Relaxed surfaces of Fe4Co5 (I4/mmm)

Miller indices refer to the conventional cell with roughly a = 8.5 Å, c = 2.8 Å. A slab's termination, or an adsorbate's site, needn't be the most stable one. Unless it was free, the lattice is the bulk crystal's, which may come from another functional.

A (110) slab (10 Co and 8 Fe atoms, net moment 41.7 μB), relaxed in r2SCAN:
18
Lattice="2.8304 0 0 1.4152 6.0113 0 0 0 24.1583" pbc="T T F"
Fe 0 0 7.061
Co 1.415 2.017 7.149
Co 2.83 3.994 7.149
Co 1.415 0 9.059
Fe 2.83 1.977 9.07
Fe 1.415 4.034 9.07
Fe 0 0 11.055
Co 1.415 2.003 11.08
Co 2.83 4.008 11.08
Fe 1.415 0 13.104
Co 2.83 2.003 13.078
Co 1.415 4.008 13.078
Co 0 0 15.1
Fe 1.415 1.977 15.088
Fe 2.83 4.034 15.088
Co 2.83 2.017 17.009
Co 1.415 3.994 17.009
Fe 1.415 0 17.097

A (301) slab (30 Co and 24 Fe atoms, net moment 125 μB), relaxed in r2SCAN:
54
Lattice="7.3594 0 0 2.4493 6.9399 0 0 0 24.1733" pbc="T T F"
Fe 2.452 0.015 7.083
Fe 0.831 2.307 7.083
Fe 5.663 2.325 7.056
Fe 4.077 4.566 7.056
Co 3.252 2.301 7.165
Co 6.536 4.624 7.194
Co 8.978 4.631 7.185
Co 7.355 6.925 7.185
Co 9.795 6.93 7.156
Co 1.627 1.151 9.076
Fe 4.064 1.167 9.074
Fe 6.549 1.162 9.08
Fe 2.452 3.444 9.074
Co 4.912 3.476 9.063
Co 7.363 3.458 9.083
Fe 3.275 5.789 9.08
Co 5.712 5.793 9.083
Co 8.174 5.783 9.106
Fe 2.432 0.01 11.081
Fe 4.918 0.001 11.11
Fe 0.819 2.29 11.081
Co 3.269 2.313 11.093
Co 5.725 2.317 11.075
Fe 1.638 4.638 11.11
Co 4.09 4.627 11.075
Co 6.546 4.631 11.081
Co 9.806 6.938 11.079
Fe 6.538 1.147 13.063
Co 1.63 1.153 13.092
Co 4.086 1.157 13.098
Co 2.451 3.468 13.098
Co 4.907 3.472 13.08
Fe 7.357 3.495 13.092
Fe 3.258 5.783 13.063
Fe 5.744 5.774 13.092
Co 8.178 5.786 13.094
Co 0.002 0.001 15.067
Co 3.263 2.309 15.11
Fe 5.723 2.341 15.099
Co 8.172 2.326 15.09
Fe 4.112 4.618 15.099
Co 6.549 4.634 15.098
Fe 8.986 4.623 15.093
Co 4.913 6.932 15.09
Fe 7.35 6.936 15.093
Co 1.64 1.161 16.979
Co 6.557 1.154 16.989
Co 4.924 3.484 17.008
Co 3.27 5.799 16.989
Co 8.189 5.794 17.017
Fe 4.099 1.218 17.117
Fe 2.513 3.46 17.117
Fe 7.345 3.477 17.09
Fe 5.724 5.769 17.09

A (310) slab (20 Co and 16 Fe atoms, net moment 84.9 μB), relaxed in r2SCAN:
36
Lattice="2.8304 0 0 1.4152 13.4416 0 0 0 24.0337" pbc="T T F"
Fe 1.414 11.568 7.143
Fe 2.83 7.32 7.22
Co 1.414 2.768 7.252
Co 2.83 0.9 7.962
Co 1.414 5.415 7.982
Co 2.83 9.817 8.001
Fe 2.83 3.655 8.88
Co 1.414 8.084 8.946
Fe 2.83 12.533 8.858
Fe 1.415 1.76 9.752
Fe 2.83 6.253 9.752
Co 1.415 10.736 9.768
Co 1.415 13.43 10.648
Co 1.415 4.486 10.699
Co 2.83 8.965 10.72
Co 2.83 2.678 11.544
Fe 2.83 11.66 11.541
Fe 1.415 7.175 11.608
Fe 1.415 0.89 12.425
Co 2.83 5.387 12.49
Fe 1.415 9.847 12.492
Co 1.416 3.579 13.335
Co 1.415 12.541 13.314
Co 2.831 8.076 13.386
Fe 2.831 1.812 14.281
Fe 1.416 6.305 14.282
Co 2.831 10.771 14.266
Co 2.831 13.423 15.088
Fe 2.831 4.41 15.154
Fe 1.416 8.974 15.176
Co 1.416 11.69 16.033
Co 1.416 2.65 16.052
Co 2.831 7.165 16.072
Fe 2.831 0.745 16.814
Co 1.416 5.297 16.782
Fe 2.831 9.939 16.89

A (211) slab (25 Co and 20 Fe atoms, net moment 104.6 μB), relaxed in r2SCAN:
45
Lattice="6.1756 0 0 -0.9729 7.2948 0 0 0 24.7426" pbc="T T F"
Fe 1.912 5.107 7.145
Co 2.613 0.31 7.251
Co 2.284 2.709 7.268
Fe 0.323 0.825 7.845
Fe -0.004 3.324 7.829
Co -0.29 5.716 7.913
Fe 3.613 6.291 8.533
Co 4.249 1.436 8.563
Co 3.903 3.865 8.574
Co 1.94 1.887 9.378
Co 1.625 4.325 9.352
Fe 1.288 6.751 9.361
Co 6.169 0.015 10.097
Fe -0.319 2.434 10.108
Fe -0.651 4.894 10.094
Co 3.583 2.967 10.848
Co 3.253 5.399 10.841
Fe 3.924 0.538 10.854
Fe 1.606 1.029 11.622
Co 1.304 3.465 11.622
Co 0.976 5.894 11.629
Co 5.527 1.561 12.371
Fe 5.206 3.977 12.388
Fe 4.875 6.44 12.355
Fe 3.272 2.093 13.12
Co 2.929 4.523 13.114
Co 2.601 6.951 13.12
Co 1.295 0.155 13.895
Fe 0.954 2.583 13.888
Co 0.652 5.017 13.901
Fe 5.198 0.687 14.634
Co 4.885 3.106 14.645
Fe 4.556 5.523 14.649
Co 2.938 1.234 15.365
Fe 2.617 3.665 15.382
Co 2.28 6.092 15.391
Co 0.63 1.686 16.179
Fe 0.292 4.125 16.21
Co 0.003 6.552 16.169
Co 4.196 4.7 16.83
Fe 4.556 2.297 16.898
Fe 3.91 7.092 16.913
Co 2.594 0.413 17.475
Co 2.265 2.812 17.492
Fe 1.994 5.31 17.597
